Relaxed point defects in Sc2TiO5 (Cmc21)

Each is one defect in a periodic cell, named by the atoms that it adds and removes. Nearby atoms may have rearranged, and its site needn't be the most stable one. Unless it was free, the lattice is the bulk crystal's, which may come from another functional.

One interstitial Sc atom (O100Sc41Ti20, charge +2, atomic moments summing to 0.9 μB), relaxed in r2SCAN:
161
Lattice="-5.7659 5.0704 10.2424 -7.6879 0 -10.2424 -3.8439 -10.1408 10.2424" pbc="T T T"
O -7.449 0.431 -8.302
Sc -5.768 -0.081 -7.093
O -7.394 0.54 -5.686
O -9.639 -2.017 -5.161
Sc -7.739 -1.408 -5.107
Ti -9.63 -3.712 -3.861
O -7.624 -3.137 -3.798
Ti -7.67 1.395 -3.847
O -9.594 1.864 -3.777
O -7.739 -0.351 -3.297
O -3.779 -0.354 -3.294
O -9.572 -5.437 -3.24
O -9.595 -2.76 -2.017
O -5.768 -2.746 -1.986
O -11.526 2.332 -1.999
O -7.687 2.302 -2.031
Sc -9.603 -7.043 -1.923
Sc -11.529 -1.981 -1.938
Sc -7.695 -1.946 -1.917
Sc -3.837 -1.944 -1.91
O -9.6 -5.621 -0.462
O -11.521 -0.558 -0.49
O -7.701 -0.541 -0.475
O -3.885 -0.542 -0.471
O -7.686 -3.044 -0.051
O -3.849 -3.047 -0.053
O -5.761 2.02 -0.057
Sc -11.525 -8.745 0.012
O -9.612 -8.105 -0.038
Sc -9.6 -3.682 0
Sc -5.765 -3.684 0.016
O -11.524 -3.046 -0.046
Sc -11.53 1.344 -0.041
Sc -7.673 1.382 0.005
Sc -3.845 1.382 0.008
O -9.623 2.028 -0.026
Ti -9.603 -6.428 1.238
Ti -11.524 -1.392 1.237
Ti -13.504 3.638 1.235
Ti -9.563 3.635 1.239
Ti -7.685 -1.366 1.258
Ti -3.864 -1.359 1.264
O -11.543 -6.92 1.375
O -7.671 -6.922 1.385
O -9.609 -1.895 1.355
O -5.78 -1.885 1.36
O -1.971 -1.882 1.371
O -7.644 3.182 1.375
O -11.534 3.345 1.553
O -11.525 0.369 1.829
O -9.606 -4.71 1.878
O -5.746 -4.688 1.874
O -7.672 0.37 1.862
O -3.841 0.38 1.869
O -9.607 -7.526 3.124
O -11.524 -2.294 3.125
O -7.697 -2.31 3.122
O -3.877 -2.308 3.128
O -13.503 2.696 3.116
O -9.566 2.694 3.118
O -5.748 2.766 3.134
Sc -11.622 -8.054 3.194
Sc -7.591 -8.057 3.2
Sc -13.443 -3.099 3.201
Sc -9.608 -3.111 3.205
Sc -5.782 -3.107 3.212
Sc -1.964 -3.123 3.2
Sc -11.536 1.872 3.19
Sc -7.654 1.944 3.206
Sc -3.862 1.964 3.206
O -7.983 -9.604 4.561
O -13.461 -4.512 4.662
O -9.62 -4.541 4.653
O -5.78 -4.524 4.666
O -1.928 -4.521 4.667
O -7.68 0.544 4.672
O -3.838 0.546 4.659
O -11.53 0.612 4.749
O -11.534 3.415 4.652
O -11.551 -7.099 5.084
O -7.662 -7.099 5.084
Sc -9.608 -6.472 5.124
Sc -13.486 -6.44 5.142
Sc -5.722 -6.448 5.142
O -13.435 -2.013 5.093
O -9.615 -2.034 5.088
O -5.782 -2.032 5.105
Sc -11.523 -1.388 5.115
Sc -7.697 -1.393 5.128
Sc -3.87 -1.389 5.118
O -7.664 3.049 5.089
Sc -9.564 3.658 5.141
Ti -7.7 -8.75 6.395
Ti -13.45 -3.703 6.38
Ti -9.613 -3.723 6.38
Ti -5.783 -3.716 6.388
Ti -3.838 1.348 6.379
Ti -7.664 1.353 6.388
O -5.771 -8.279 6.457
O -9.608 -8.24 6.497
O -15.363 -3.189 6.489
O -11.531 -3.185 6.489
O -7.7 -3.205 6.49
O -3.841 -3.215 6.482
Ti -11.531 1.271 6.519
O -9.672 1.931 6.454
O -5.771 1.857 6.5
O -9.614 -5.463 6.981
O -5.753 -5.455 7
O -13.456 -5.444 6.997
O -7.724 -0.373 7.001
O -3.847 -0.383 6.991
O -11.529 -0.42 7.053
O -7.684 -7.848 8.204
O -3.842 -7.827 8.245
O -5.768 -2.755 8.234
O -7.695 2.326 8.236
Sc -13.457 -7.013 8.324
Sc -9.605 -7.025 8.336
Sc -5.754 -7.047 8.322
O -13.454 -2.777 8.267
O -9.611 -2.786 8.256
Sc -7.695 -1.974 8.327
Sc -5.768 3.128 8.322
Sc -11.53 -2.03 8.368
O -13.397 -5.607 9.8
O -9.593 -5.616 9.781
O -5.795 -5.617 9.764
O -11.502 -0.557 9.78
O -7.662 -0.545 9.771
O -5.83 4.537 9.797
O -5.761 -8.12 10.213
Sc -5.766 -3.677 10.232
O -11.534 -3.066 10.248
O -7.68 -3.042 10.206
Sc -7.701 1.385 10.236
O -5.749 2.029 10.217
Sc -13.467 -3.68 10.267
Sc -9.595 -3.688 10.256
Ti -9.599 -6.422 11.509
Ti -5.799 -6.406 11.479
Ti -7.67 -1.356 11.492
Ti -11.484 -1.344 11.494
O -7.692 -6.949 11.594
O -9.586 -1.872 11.6
O -5.749 -1.88 11.595
O -9.596 -4.688 12.123
O -5.775 -4.679 12.102
O -7.697 0.377 12.102
O -13.695 -4.643 12.191
O -5.818 -7.341 13.373
Sc -9.564 -3.1 13.45
O -11.465 -2.282 13.377
O -7.664 -2.301 13.368
O -9.619 -4.517 14.903
O -9.582 -2.022 15.346
O -7.694 -7.104 15.353
Sc -9.597 -6.451 15.369
Sc -7.666 -1.383 15.371
Ti -9.6 -3.708 16.621
O -9.582 -5.443 17.236

One interstitial Sc atom (O50Sc21Ti10, charge +3), loosely relaxed in HSE06:
81
Lattice="0 -10.1408 0 0 0 10.2424 -9.6099 -5.0704 0" pbc="T T T"
Sc -9.607 -13.826 0.015
O -9.583 -8.089 0.002
O -5.786 -8.089 0
Sc -5.763 -3.686 0.016
Ti -7.683 -11.537 1.231
Ti -3.842 -11.477 1.235
Ti -5.69 -6.51 1.204
Ti -1.914 -6.406 1.235
Ti -0.067 -1.439 1.207
O -3.834 -6.937 1.346
O -1.925 -1.866 1.347
O -9.607 -12.04 1.372
O -5.762 -12.04 1.371
O -7.685 -6.854 1.518
O -3.829 -9.762 1.843
O -1.933 -4.691 1.842
O -9.336 -14.856 1.934
O -7.685 -9.814 1.852
O -6.037 -4.717 1.933
O -7.685 -12.571 3.123
O -5.741 -7.396 3.089
O -1.954 -7.359 3.115
O -3.807 -2.292 3.116
O -0.02 -2.328 3.091
Sc -7.686 -8.289 3.191
Sc -3.844 -8.194 3.203
Sc -0.08 -8.086 3.203
Sc -7.687 -5.225 3.222
Sc -1.918 -3.123 3.203
Sc -5.681 -3.015 3.203
O -9.28 -14.699 4.547
O -6.093 -4.561 4.543
O -3.85 -9.591 4.67
O -7.684 -6.777 4.677
O -1.914 -4.519 4.671
O -7.685 -9.552 4.753
O -5.756 -12.2 5.08
Sc -7.685 -11.551 5.114
Sc -3.83 -11.521 5.13
O -3.829 -7.105 5.089
O -0.006 -7.128 5.078
Sc -1.931 -6.45 5.13
O -1.932 -2.034 5.09
Sc -5.717 -6.494 5.159
Sc -0.043 -1.424 5.157
Ti -9.588 -13.83 6.401
Ti -3.83 -8.801 6.377
Ti -5.789 -3.687 6.403
Ti -1.936 -3.73 6.378
O -7.685 -13.294 6.498
Ti -7.687 -8.883 6.506
O -1.904 -8.29 6.461
O -9.542 -8.214 6.468
O -5.828 -8.215 6.469
O -3.856 -3.218 6.462
O -5.728 -5.422 6.944
O -0.034 -0.353 6.944
O -7.688 -10.56 7.037
O -3.863 -10.514 6.99
O -1.901 -5.443 6.99
O -9.604 -12.951 8.214
O -5.766 -12.951 8.212
O -3.856 -7.828 8.229
O -1.904 -2.756 8.229
Sc -7.685 -12.156 8.344
Sc -3.836 -12.117 8.318
O -7.685 -7.818 8.278
Sc -5.751 -7.003 8.316
Sc -1.924 -7.047 8.317
Sc -0.008 -1.933 8.317
O -7.682 -10.713 9.78
O -3.875 -10.701 9.769
O -5.657 -5.615 9.807
O -1.88 -5.63 9.769
O -0.097 -0.545 9.809
O -7.684 -13.193 10.193
Sc -7.685 -8.799 10.233
Sc -3.827 -8.768 10.218
O -1.914 -8.124 10.204
Sc -1.933 -3.698 10.218
O -3.846 -3.055 10.204

One interstitial Sc atom (O50Sc21Ti10, charge +2, atomic moments summing to 0.9 μB), relaxed in HSE06:
81
Lattice="0 -10.1408 0 0 0 10.2424 -9.6099 -5.0704 0" pbc="T T T"
Sc -9.597 -13.829 0.024
Sc -5.772 -3.713 0.034
Ti -7.686 -11.53 1.228
Ti -3.835 -11.48 1.23
Ti -5.712 -6.526 1.222
Ti -1.94 -6.425 1.233
Ti -0.054 -1.45 1.217
O -1.934 -1.887 1.346
O -9.603 -12.045 1.375
O -5.765 -11.997 1.372
O -3.76 -7.003 1.352
O -7.759 -6.839 1.56
O -7.692 -9.803 1.844
O -3.804 -9.774 1.845
O -1.954 -4.7 1.841
O -9.356 -14.844 1.938
O -6.078 -4.608 1.948
O -7.69 -12.541 3.138
O -5.727 -7.456 3.117
O -1.934 -7.354 3.148
O -0.054 -2.364 3.109
O -3.809 -2.28 3.126
Sc -5.688 -13.133 3.196
Sc -7.691 -8.282 3.195
Sc -3.825 -8.201 3.198
Sc -0.072 -8.077 3.208
Sc -7.663 -5.2 3.152
Sc -1.937 -3.136 3.2
O -9.291 -14.685 4.558
O -7.686 -6.745 4.64
O -6.065 -4.544 4.558
O -3.819 -9.592 4.679
O -1.934 -4.523 4.677
O -7.698 -9.545 4.76
O -9.609 -12.182 5.088
O -5.754 -12.176 5.087
Sc -7.681 -11.542 5.117
Sc -3.827 -11.521 5.139
O -3.827 -7.105 5.101
Sc -5.72 -6.496 5.14
Sc -1.929 -6.454 5.138
O -1.931 -2.034 5.1
Sc -0.038 -1.417 5.137
Ti -9.58 -13.837 6.392
Ti -3.824 -8.795 6.383
Ti -5.785 -3.702 6.39
Ti -1.936 -3.726 6.379
O -7.68 -13.3 6.49
Ti -7.686 -8.884 6.519
O -1.896 -8.294 6.461
O -9.539 -8.207 6.46
O -5.835 -8.218 6.46
O -3.85 -3.221 6.465
O -5.725 -5.426 6.932
O -0.026 -0.356 6.943
O -7.683 -10.562 7.045
O -3.867 -10.509 6.999
O -1.884 -5.438 6.995
O -9.591 -12.955 8.209
O -5.764 -12.946 8.21
O -3.838 -7.813 8.214
O -1.906 -2.755 8.23
Sc -7.675 -12.166 8.346
Sc -3.845 -12.127 8.324
O -7.699 -7.82 8.269
Sc -1.906 -7.052 8.319
Sc -5.754 -7.006 8.335
Sc -0.009 -1.934 8.319
O -7.698 -10.711 9.776
O -3.847 -10.708 9.769
O -5.776 -5.607 9.766
O -1.884 -5.632 9.767
O -0.083 -0.551 9.815
O -7.684 -13.182 10.193
Sc -7.668 -8.796 10.228
Sc -3.82 -8.761 10.216
O -5.769 -8.154 10.168
O -9.587 -8.094 10.237
O -1.891 -8.138 10.173
Sc -1.936 -3.701 10.224
O -3.852 -3.068 10.2

Ti in place of one Sc atom (O50Sc19Ti11, atomic moments summing to 0.9 μB), loosely relaxed in r2SCAN:
80
Lattice="0 -10.1408 0 0 0 10.2424 -9.6099 -5.0704 0" pbc="T T T"
Sc -3.818 -8.77 0.005
Ti 0.001 -8.787 0.02
Sc -5.789 -3.7 0.002
O -9.605 -12.033 1.334
O -5.796 -12.038 1.343
Ti -7.685 -11.487 1.27
Ti -3.829 -11.516 1.26
O -3.805 -6.971 1.348
Ti -9.599 -6.426 1.27
Ti -5.763 -6.446 1.259
Ti -1.912 -6.418 1.271
O -7.651 -6.956 1.36
O -1.952 -1.886 1.355
O -9.609 -14.73 1.772
O -7.706 -9.758 1.87
O -3.834 -9.771 1.871
O -5.769 -4.696 1.867
O -1.901 -4.687 1.868
O -7.693 -12.441 3.127
O -9.609 -7.375 3.116
O -5.744 -7.408 3.131
O -1.911 -7.373 3.128
O -3.861 -2.332 3.127
Sc -9.606 -13.225 3.188
Sc -7.676 -8.163 3.2
Sc -3.827 -8.186 3.2
Sc -5.778 -3.115 3.195
Sc -1.929 -3.092 3.198
O -9.608 -14.667 4.627
O -7.686 -9.588 4.664
O -3.826 -9.599 4.665
O -5.783 -4.528 4.662
O -1.925 -4.517 4.662
O -9.607 -12.163 5.086
O -5.771 -12.168 5.091
Sc -7.686 -11.525 5.128
Sc -3.849 -11.538 5.124
O -7.682 -7.093 5.084
O -3.834 -7.097 5.091
Sc -9.608 -6.467 5.105
Sc -5.757 -6.467 5.122
Sc -1.918 -6.454 5.127
O -1.925 -2.023 5.083
Ti -7.687 -8.783 6.388
Ti -3.838 -8.79 6.385
Ti 0.001 -8.791 6.351
Ti -5.773 -3.719 6.382
Ti -1.922 -3.713 6.386
O -7.7 -13.334 6.487
O -9.609 -8.252 6.496
O -5.757 -8.274 6.492
O -1.905 -8.263 6.486
O -3.849 -3.204 6.493
O -7.707 -10.519 7.002
O -3.847 -10.524 6.993
O -5.761 -5.453 6.99
O -1.898 -5.449 7.001
O 0 -0.382 6.958
O -7.685 -7.806 8.242
O -1.92 -2.736 8.242
O -9.606 -12.955 8.3
O -5.789 -12.897 8.253
Sc -7.708 -12.122 8.331
Sc -3.858 -12.114 8.332
O -3.814 -7.828 8.254
Sc -1.894 -7.052 8.33
Sc -9.607 -7.002 8.318
Sc -5.746 -7.043 8.331
O -9.599 -5.465 9.713
O -7.695 -10.7 9.785
O -3.851 -10.696 9.774
O -5.744 -5.625 9.77
O -1.908 -5.632 9.785
O -7.768 -13.251 10.206
Sc -7.685 -8.741 10.234
O -1.837 -8.185 10.201
O -9.608 -8.056 10.187
O -5.748 -8.149 10.19
Sc -1.922 -3.671 10.231
O -3.857 -3.077 10.195

Ti in place of one Sc atom (O50Sc19Ti11, charge +1), loosely relaxed in HSE06:
80
Lattice="0 -10.1408 0 0 0 10.2424 -9.6099 -5.0704 0" pbc="T T T"
Ti -9.608 -13.85 0.002
O -9.607 -12.065 1.33
O -5.795 -12.043 1.343
Ti -7.692 -11.477 1.278
Ti -3.851 -11.499 1.254
O -3.809 -6.972 1.342
Ti -9.603 -6.435 1.265
Ti -5.743 -6.43 1.254
Ti -1.904 -6.406 1.276
O -7.692 -6.938 1.355
O -1.914 -1.869 1.355
O -9.608 -14.766 1.759
O -7.719 -9.763 1.866
O -3.843 -9.783 1.867
O -5.761 -4.712 1.866
O -1.885 -4.693 1.865
O -7.693 -12.449 3.117
O -5.753 -7.399 3.107
O -1.912 -7.379 3.117
O -9.607 -7.335 3.077
O -3.851 -2.329 3.107
Sc -7.672 -8.168 3.206
Sc -3.832 -8.187 3.206
Sc 0.001 -8.161 3.196
Sc -5.774 -3.116 3.205
Sc -1.932 -3.097 3.206
O 0.001 -9.596 4.636
O -7.685 -9.586 4.668
O -3.824 -9.595 4.672
O -5.786 -4.524 4.671
O -1.923 -4.516 4.668
O -9.607 -12.172 5.076
O -5.768 -12.173 5.082
Sc -7.685 -11.527 5.127
Sc -3.846 -11.535 5.127
O -7.685 -7.1 5.07
O -3.838 -7.102 5.082
Sc -9.607 -6.465 5.119
Sc -5.759 -6.464 5.127
Sc -1.919 -6.457 5.127
O -1.92 -2.03 5.071
Ti 0 -8.795 6.338
Ti -7.687 -8.79 6.381
Ti -3.838 -8.797 6.378
Ti -5.771 -3.726 6.378
Ti -1.922 -3.72 6.38
O -7.705 -13.325 6.494
O -5.756 -8.265 6.499
O -1.901 -8.254 6.495
O -9.607 -8.243 6.498
O -3.849 -3.195 6.498
O -7.708 -10.512 6.996
O -3.846 -10.516 6.99
O -9.607 -5.442 6.957
O -5.76 -5.446 6.99
O -1.897 -5.443 6.996
O -7.689 -7.807 8.248
O -1.916 -2.738 8.248
O -9.606 -12.967 8.333
O -5.791 -12.898 8.265
Sc -7.706 -12.116 8.324
Sc -3.856 -12.111 8.326
O -3.813 -7.827 8.266
Sc -9.607 -6.997 8.296
Sc -5.747 -7.04 8.327
Sc -1.896 -7.047 8.325
O -9.603 -5.473 9.742
O -7.696 -10.714 9.799
O -3.851 -10.704 9.79
O -5.747 -5.631 9.79
O -1.902 -5.643 9.799
O -7.793 -13.277 10.21
Sc -3.823 -8.767 10.24
Sc -7.681 -8.747 10.225
O -1.812 -8.207 10.21
O -5.755 -8.137 10.206
O -9.606 -8.012 10.204
Sc -5.782 -3.694 10.239
Sc -1.922 -3.677 10.224
O -3.848 -3.069 10.206

Ti in place of one Sc atom (O50Sc19Ti11, atomic moments summing to 0.9 μB), loosely relaxed in HSE06:
80
Lattice="0 -10.1408 0 0 0 10.2424 -9.6099 -5.0704 0" pbc="T T T"
Ti -9.608 -13.859 0.009
Sc -3.809 -8.776 0.002
Sc -5.796 -3.705 0.002
O -5.805 -12.063 1.345
O -9.607 -12 1.341
Ti -7.69 -11.474 1.268
Ti -3.837 -11.522 1.257
O -3.799 -6.994 1.345
Ti -5.761 -6.451 1.256
Ti -9.604 -6.414 1.282
Ti -1.908 -6.403 1.268
O -7.6 -6.996 1.369
O -2.002 -1.924 1.368
O -9.608 -14.677 1.738
O -7.696 -9.766 1.868
O -3.828 -9.789 1.867
O -5.776 -4.719 1.867
O -1.908 -4.695 1.868
O -7.694 -12.439 3.128
O -9.607 -7.403 3.135
O -5.727 -7.407 3.138
O -1.911 -7.367 3.128
O -3.877 -2.336 3.136
Sc -9.608 -13.209 3.186
Sc -7.667 -8.17 3.207
Sc -3.819 -8.193 3.203
Sc -5.786 -3.123 3.202
Sc -1.937 -3.1 3.207
O -9.608 -14.662 4.623
O -7.672 -9.586 4.677
O -3.824 -9.6 4.674
O -5.784 -4.529 4.674
O -1.936 -4.515 4.677
O -9.607 -12.158 5.085
O -5.776 -12.177 5.093
Sc -7.686 -11.527 5.131
Sc -3.855 -11.542 5.126
O -7.676 -7.096 5.083
O -3.829 -7.106 5.094
Sc -9.607 -6.472 5.099
Sc -5.749 -6.472 5.126
Sc -1.918 -6.456 5.131
O -1.929 -2.025 5.082
Ti 0 -8.797 6.34
Ti -7.687 -8.783 6.385
Ti -3.833 -8.799 6.382
Ti -5.776 -3.728 6.382
Ti -1.922 -3.712 6.385
O -7.702 -13.332 6.489
O -5.75 -8.269 6.499
O -1.902 -8.262 6.488
O -9.607 -8.247 6.496
O -3.854 -3.198 6.499
O -9.608 -5.443 6.94
O -7.705 -10.506 6.999
O -3.854 -10.517 6.991
O -5.752 -5.447 6.991
O -1.9 -5.435 6.999
O -7.682 -7.795 8.241
O -1.923 -2.726 8.242
O -9.607 -12.925 8.286
O -5.799 -12.901 8.255
Sc -7.713 -12.113 8.326
Sc -3.866 -12.117 8.331
O -3.805 -7.83 8.255
Sc -9.606 -6.992 8.312
Sc -5.737 -7.046 8.33
Sc -1.89 -7.043 8.325
O -9.604 -5.418 9.673
O -7.679 -10.702 9.795
O -3.854 -10.71 9.788
O -5.747 -5.639 9.787
O -1.921 -5.632 9.795
O -7.787 -13.255 10.197
Sc -7.679 -8.735 10.233
O -5.734 -8.154 10.178
O -1.817 -8.186 10.195
O -9.607 -8.039 10.179
Sc -1.926 -3.665 10.232
O -3.869 -3.084 10.181

One interstitial Ti atom (O50Sc20Ti11, charge +2, atomic moments summing to 1.8 μB), loosely relaxed in r2SCAN:
81
Lattice="0 -10.1408 0 0 0 10.2424 -9.6099 -5.0704 0" pbc="T T T"
Sc -9.601 -13.832 0.018
Sc -5.771 -3.691 0.015
Ti -7.683 -11.504 1.236
Ti -3.837 -11.504 1.242
Ti -5.721 -6.513 1.238
Ti -1.917 -6.433 1.243
Ti -0.036 -1.444 1.24
O -9.598 -12.031 1.354
O -5.771 -12.03 1.353
O -3.814 -6.954 1.357
O -1.944 -1.881 1.362
O -7.684 -6.846 1.502
O -7.684 -9.762 1.83
O -9.298 -14.83 1.95
O -3.819 -9.774 1.851
O -6.071 -4.69 1.949
O -1.944 -4.702 1.85
O -7.687 -12.341 3.136
O -5.722 -7.442 3.103
O -1.914 -7.38 3.125
Ti -7.685 -5.266 3.126
O -0.036 -2.379 3.105
O -3.849 -2.316 3.124
Sc -5.762 -13.15 3.201
Sc -7.685 -8.255 3.196
Sc -3.818 -8.205 3.198
Sc -0.001 -8.08 3.203
Sc -1.942 -3.133 3.198
O -9.255 -14.701 4.548
O -6.117 -4.56 4.549
O -3.843 -9.606 4.666
O -7.686 -6.788 4.71
O -1.916 -4.534 4.666
O -7.686 -9.535 4.75
O -9.603 -12.193 5.099
O -5.77 -12.191 5.097
Sc -7.686 -11.512 5.134
Sc -3.84 -11.539 5.127
O -3.824 -7.106 5.085
Sc -5.725 -6.49 5.141
Sc -1.922 -6.466 5.128
O -1.938 -2.033 5.085
Sc -0.035 -1.42 5.141
Ti -9.576 -13.839 6.384
Ti -3.831 -8.8 6.38
Ti -5.799 -3.699 6.378
Ti -1.935 -3.728 6.38
O -7.685 -13.304 6.504
Ti -7.689 -8.848 6.505
O -1.906 -8.304 6.455
O -9.555 -8.219 6.466
O -5.819 -8.219 6.465
O -3.858 -3.233 6.453
O -5.713 -5.438 6.948
O -0.049 -0.368 6.949
O -7.688 -10.54 7.049
O -3.875 -10.528 6.995
O -1.893 -5.456 6.995
O -9.601 -12.957 8.221
O -5.768 -12.955 8.223
O -3.845 -7.834 8.228
O -1.915 -2.763 8.228
Sc -7.683 -12.153 8.349
Sc -3.846 -12.13 8.317
O -7.686 -7.788 8.267
Sc -1.914 -7.06 8.318
Sc -5.742 -7 8.325
Sc -0.019 -1.93 8.327
O -7.684 -10.688 9.756
O -3.877 -10.709 9.762
O -5.674 -5.61 9.801
O -1.874 -5.637 9.763
O -0.08 -0.539 9.802
O -7.686 -13.185 10.191
Sc -7.686 -8.78 10.221
Sc -3.832 -8.776 10.225
O -9.595 -8.104 10.224
O -5.776 -8.103 10.223
O -1.912 -8.144 10.202
Sc -1.927 -3.704 10.225
O -3.848 -3.074 10.203

One interstitial Ti atom (O50Sc20Ti11, atomic moments summing to 1.8 μB), loosely relaxed in r2SCAN:
81
Lattice="0 -10.1408 0 0 0 10.2424 -9.6099 -5.0704 0" pbc="T T T"
Sc -9.605 -13.836 0.024
Sc -5.765 -3.695 0.018
Ti -7.68 -11.513 1.24
Ti -3.813 -11.514 1.241
Ti -1.939 -6.437 1.241
Ti -5.75 -6.502 1.259
Ti -0.013 -1.437 1.255
O -9.605 -12.011 1.354
O -5.77 -12.016 1.353
O -3.806 -6.961 1.357
O -1.956 -1.896 1.362
O -7.676 -6.848 1.499
O -7.683 -9.768 1.842
O -3.802 -9.771 1.848
O -1.964 -4.701 1.849
O -9.345 -14.793 1.918
O -6.017 -4.663 1.918
O -7.687 -12.378 3.134
O -5.71 -7.501 3.094
O -1.92 -7.371 3.127
Ti -7.687 -5.186 3.141
O -0.045 -2.435 3.1
O -3.843 -2.31 3.133
Sc -5.746 -13.155 3.204
Sc -7.683 -8.24 3.201
Sc -3.812 -8.215 3.197
Sc -0.016 -8.082 3.203
Sc -1.946 -3.143 3.201
O -9.308 -14.708 4.526
O -6.06 -4.569 4.527
O -3.812 -9.613 4.658
O -7.685 -9.546 4.738
O -7.683 -6.808 4.729
O -1.941 -4.542 4.661
O -9.608 -12.166 5.088
O -5.764 -12.165 5.089
Sc -7.686 -11.521 5.136
Sc -3.835 -11.536 5.137
O -3.83 -7.107 5.079
Sc -5.732 -6.478 5.129
Sc -1.926 -6.465 5.142
O -1.93 -2.035 5.083
Sc -0.027 -1.41 5.124
Ti -9.567 -13.842 6.398
Ti -3.815 -8.785 6.379
Ti -5.807 -3.701 6.4
Ti -1.954 -3.714 6.383
O -7.686 -13.289 6.496
Ti -7.688 -8.85 6.495
O -1.935 -8.285 6.473
O -9.548 -8.234 6.455
O -5.825 -8.233 6.458
O -3.826 -3.216 6.465
O -5.739 -5.474 6.948
O -0.023 -0.404 6.943
O -3.87 -10.529 6.996
O -1.899 -5.456 6.999
O -7.688 -10.544 7.05
O -3.853 -7.827 8.234
O -1.91 -2.758 8.233
O -5.761 -12.919 8.26
Sc -3.846 -12.121 8.317
O -7.686 -7.808 8.266
O -0.001 -7.849 8.259
Sc -1.918 -7.058 8.32
Sc -5.753 -7.009 8.321
Sc -0.009 -1.936 8.32
Sc -7.688 -12.155 8.356
O -7.685 -10.686 9.762
O -3.856 -10.7 9.756
O -5.708 -5.614 9.786
O -1.892 -5.631 9.758
O -0.044 -0.541 9.779
O -7.685 -13.186 10.205
Sc -7.688 -8.776 10.239
Sc -3.842 -8.77 10.232
O -9.601 -8.131 10.199
O -5.775 -8.124 10.206
O -1.917 -8.143 10.205
Sc -1.923 -3.7 10.226
O -3.846 -3.075 10.203

One interstitial Ti atom (O50Sc20Ti11, charge +1, atomic moments summing to 0.9 μB), loosely relaxed in r2SCAN:
81
Lattice="0 -10.1408 0 0 0 10.2424 -9.6099 -5.0704 0" pbc="T T T"
Ti -7.686 -5.155 0.752
O -9.609 -12.035 1.328
O -5.782 -12.031 1.33
Ti -7.694 -11.499 1.304
Ti -3.858 -11.462 1.262
Ti -5.746 -6.578 1.331
Ti -1.923 -6.393 1.269
Ti -0.045 -1.503 1.338
O -7.7 -7.04 1.429
O -3.789 -6.912 1.359
O -1.995 -1.852 1.37
O -9.425 -14.806 1.843
O -5.947 -4.661 1.841
O -7.693 -9.775 1.875
O -3.863 -9.732 1.864
O -1.923 -4.662 1.867
O -7.697 -12.438 3.128
O -5.754 -7.419 3.146
O -1.902 -7.372 3.126
O -3.882 -2.302 3.124
Sc -3.807 -8.17 3.212
Sc -0.002 -8.178 3.196
Sc -5.78 -3.109 3.193
Sc -1.977 -3.1 3.215
O -0.031 -2.349 3.151
Sc -7.697 -8.213 3.261
O -7.694 -9.612 4.682
O -3.859 -9.577 4.658
O -0.039 -9.594 4.651
O -5.747 -4.524 4.651
O -1.921 -4.506 4.662
O -5.776 -12.167 5.095
Sc -7.694 -11.544 5.145
Sc -3.861 -11.511 5.118
O -7.695 -7.091 5.082
O -3.84 -7.077 5.085
O -0.004 -7.096 5.094
Sc -5.765 -6.458 5.137
Sc -1.919 -6.44 5.122
O -1.94 -2.007 5.086
Sc -0.014 -1.387 5.138
Ti -7.697 -8.788 6.398
Ti -3.862 -8.756 6.375
Ti -0.03 -8.763 6.361
Ti -5.757 -3.694 6.36
Ti -1.922 -3.686 6.378
O -7.695 -13.346 6.492
O -9.603 -8.246 6.489
O -5.786 -8.247 6.488
O -1.942 -8.243 6.491
O -3.839 -3.175 6.49
O -7.696 -10.525 7.013
O -3.849 -10.488 6.985
O -5.752 -5.43 6.987
O -1.934 -5.418 6.99
O -0.031 -0.358 6.989
O -5.75 -12.856 8.235
O -3.882 -7.773 8.239
O -0.024 -7.787 8.237
O -1.895 -2.703 8.241
Sc -7.691 -12.123 8.302
Sc -3.815 -12.059 8.299
O -7.694 -7.856 8.259
Sc -9.588 -6.992 8.319
Sc -5.8 -6.994 8.315
Sc -1.961 -6.991 8.305
O -7.699 -10.754 9.799
O -3.873 -10.666 9.773
O -9.305 -5.565 9.755
O -6.062 -5.564 9.753
O -1.889 -5.597 9.778
O -7.689 -13.349 10.21
Sc -7.697 -8.81 10.214
Sc -3.865 -8.739 10.222
Sc -0.111 -8.681 10.171
O -9.607 -8.092 10.232
O -5.785 -8.097 10.23
O -1.98 -8.104 10.175
Sc -1.913 -3.671 10.226
Sc -5.658 -3.612 10.169
O -3.795 -3.023 10.171
